Relaxed crystal structures

BaGa2Ge2O8 (C2/c), relaxed in r2SCAN:
{"group": "C2/c", "cell": {"a": 13.835, "b": 13.563, "c": 8.929, "beta": 101.08}, "sites": [["Ba", "8f", 0.1842, 0.2505, 0.2091], ["Ga", "8f", 0.0762, 0.3724, 0.5257], ["Ga", "8f", 0.1339, 0.0682, 0.8861], ["Ge", "8f", 0.0768, 0.1349, 0.5181], ["Ge", "8f", 0.1418, 0.4294, 0.8965], ["O", "8f", 0.0503, 0.1286, 0.9946], ["O", "8f", 0.0572, 0.378, 0.9975], ["O", "8f", 0.1045, 0.2514, 0.4528], ["O", "8f", 0.1205, 0.0642, 0.3812], ["O", "8f", 0.1303, 0.4436, 0.3876], ["O", "8f", 0.1449, 0.1219, 0.7026], ["O", "8f", 0.146, 0.3763, 0.7203], ["O", "8f", 0.2512, 0.3792, 0.003]]}

CaGa2Ge2O8 (C2/c), relaxed in r2SCAN:
{"group": "C2/c", "cell": {"a": 13.284, "b": 13.473, "c": 8.454, "beta": 99.63}, "sites": [["Ca", "8f", 0.1875, 0.2478, 0.185], ["Ga", "8f", 0.0837, 0.3675, 0.5055], ["Ga", "8f", 0.1323, 0.0793, 0.8802], ["Ge", "8f", 0.0831, 0.1385, 0.4971], ["Ge", "8f", 0.1402, 0.4161, 0.8923], ["O", "8f", 0.0488, 0.1384, 1.0052], ["O", "8f", 0.0547, 0.3638, 1.005], ["O", "8f", 0.1137, 0.2507, 0.4089], ["O", "8f", 0.1239, 0.0535, 0.3667], ["O", "8f", 0.1312, 0.4569, 0.3749], ["O", "8f", 0.1515, 0.1368, 0.692], ["O", "8f", 0.153, 0.3601, 0.7107], ["O", "8f", 0.2515, 0.3625, 0.0044]]}

SrAl2Ge2O8 (C2/c), relaxed in r2SCAN:
{"group": "C2/c", "cell": {"a": 13.394, "b": 13.322, "c": 8.585, "beta": 100.22}, "sites": [["Sr", "8f", 0.1855, 0.25, 0.1979], ["Al", "8f", 0.0798, 0.367, 0.5143], ["Al", "8f", 0.1363, 0.0759, 0.8885], ["Ge", "8f", 0.0798, 0.1346, 0.5119], ["Ge", "8f", 0.1385, 0.4239, 0.8914], ["O", "8f", 0.051, 0.1312, 0.9962], ["O", "8f", 0.0515, 0.3701, 0.996], ["O", "8f", 0.1082, 0.2511, 0.4351], ["O", "8f", 0.124, 0.0533, 0.3818], ["O", "8f", 0.1276, 0.4474, 0.3845], ["O", "8f", 0.1459, 0.1285, 0.7054], ["O", "8f", 0.1455, 0.3709, 0.7088], ["O", "8f", 0.251, 0.3735, 0.0014]]}
